Relaxed structures: Cmmm Ta5B6(010) on Pmn21 Cu3PSe4(110)

6 cells of Ta5B6(010) on 1 of Cu3PSe4(110), with [100] along [001]; the film is strained by +2.8% and +1.2% in the plane and −0.8% along its normal. The learned potential PET-MAD placed the film on the substrate, for up to three pairs of terminations. DFT then relaxed up to 6 Å on each side of the interface, with the rest of the substrate held and the rest of the film rigid, and the same atoms of each slab alone.

The strained slab of Cmmm Ta5B6(010) alone (72 B and 60 Ta atoms), relaxed in r2SCAN+rVV10:
132
Lattice="6.3565 0 0 0 10.12 0 0 0 34.56" pbc="T T F"
B 1.003 0.843 6.667
B 4.181 0.843 6.667
B 1.003 4.216 6.667
B 4.181 4.216 6.667
B 1.003 7.589 6.667
B 4.181 7.589 6.667
Ta 2.592 2.529 7.092
Ta 5.77 2.529 7.092
Ta 2.592 5.903 7.092
Ta 5.77 5.903 7.092
Ta 2.592 9.276 7.092
Ta 5.77 9.276 7.092
Ta 1.003 0.843 8.996
Ta 4.181 0.843 8.996
Ta 1.003 4.216 8.996
Ta 4.181 4.216 8.996
Ta 1.003 7.59 8.996
Ta 4.181 7.59 8.996
B 2.592 2.53 9.619
B 5.77 2.53 9.619
B 2.592 5.903 9.619
B 5.77 5.903 9.619
B 2.592 9.276 9.619
B 5.77 9.276 9.619
B 1.003 2.53 10.748
B 4.181 2.53 10.748
B 1.003 5.903 10.748
B 4.181 5.903 10.748
B 1.003 9.276 10.748
B 4.181 9.276 10.748
Ta 2.592 0.843 11.45
Ta 5.77 0.843 11.45
Ta 2.592 4.216 11.45
Ta 5.77 4.216 11.45
Ta 2.592 7.59 11.45
Ta 5.77 7.59 11.45
Ta 1.003 2.53 13.251
Ta 4.181 2.53 13.251
Ta 1.003 5.903 13.251
Ta 4.181 5.903 13.251
Ta 1.003 9.276 13.251
Ta 4.181 9.276 13.251
B 2.592 0.843 13.954
B 5.77 0.843 13.954
B 2.592 4.216 13.954
B 5.77 4.216 13.954
B 2.592 7.589 13.954
B 5.77 7.589 13.954
B 1.002 0.843 14.925
B 4.181 0.843 14.925
B 1.002 4.216 14.925
B 4.181 4.216 14.925
B 1.002 7.59 14.925
B 4.181 7.59 14.925
Ta 2.591 2.529 15.814
Ta 5.769 2.529 15.814
Ta 2.591 5.902 15.814
Ta 5.769 5.902 15.814
Ta 2.591 9.276 15.814
Ta 5.769 9.276 15.814
B 1.002 0.843 16.704
B 4.18 0.843 16.704
B 1.002 4.216 16.704
B 4.18 4.216 16.704
B 1.002 7.59 16.704
B 4.18 7.59 16.704
B 2.591 0.843 17.675
B 5.769 0.843 17.675
B 2.591 4.216 17.675
B 5.769 4.216 17.675
B 2.591 7.59 17.675
B 5.769 7.59 17.675
Ta 1.002 2.53 18.377
Ta 4.181 2.53 18.377
Ta 1.002 5.903 18.377
Ta 4.181 5.903 18.377
Ta 1.002 9.277 18.377
Ta 4.181 9.277 18.377
Ta 2.591 0.843 20.175
Ta 5.77 0.843 20.175
Ta 2.591 4.216 20.175
Ta 5.77 4.216 20.175
Ta 2.591 7.59 20.175
Ta 5.77 7.59 20.175
B 1.002 2.53 20.89
B 4.18 2.53 20.89
B 1.002 5.903 20.89
B 4.18 5.903 20.89
B 1.002 9.276 20.89
B 4.18 9.276 20.89
B 2.591 2.53 21.953
B 5.769 2.53 21.953
B 2.591 5.903 21.953
B 5.769 5.903 21.953
B 2.591 9.277 21.953
B 5.769 9.277 21.953
Ta 1.002 0.843 22.667
Ta 4.181 0.843 22.667
Ta 1.002 4.216 22.667
Ta 4.181 4.216 22.667
Ta 1.002 7.59 22.667
Ta 4.181 7.59 22.667
Ta 2.592 2.528 24.472
Ta 5.77 2.528 24.472
Ta 2.592 5.901 24.472
Ta 5.77 5.901 24.472
Ta 2.592 9.275 24.472
Ta 5.77 9.275 24.472
B 1.001 0.842 25.175
B 4.179 0.842 25.175
B 1.001 4.215 25.175
B 4.179 4.215 25.175
B 1.001 7.588 25.175
B 4.179 7.588 25.175
B 2.59 0.839 26.121
B 5.768 0.839 26.121
B 2.59 4.212 26.121
B 5.768 4.212 26.121
B 2.59 7.586 26.121
B 5.768 7.586 26.121
Ta 1.002 2.525 27.104
Ta 4.18 2.525 27.104
Ta 1.002 5.898 27.104
Ta 4.18 5.898 27.104
Ta 1.002 9.271 27.104
Ta 4.18 9.271 27.104
B 2.595 0.842 27.817
B 5.774 0.842 27.817
B 2.595 4.215 27.817
B 5.774 4.215 27.817
B 2.595 7.588 27.817
B 5.774 7.588 27.817
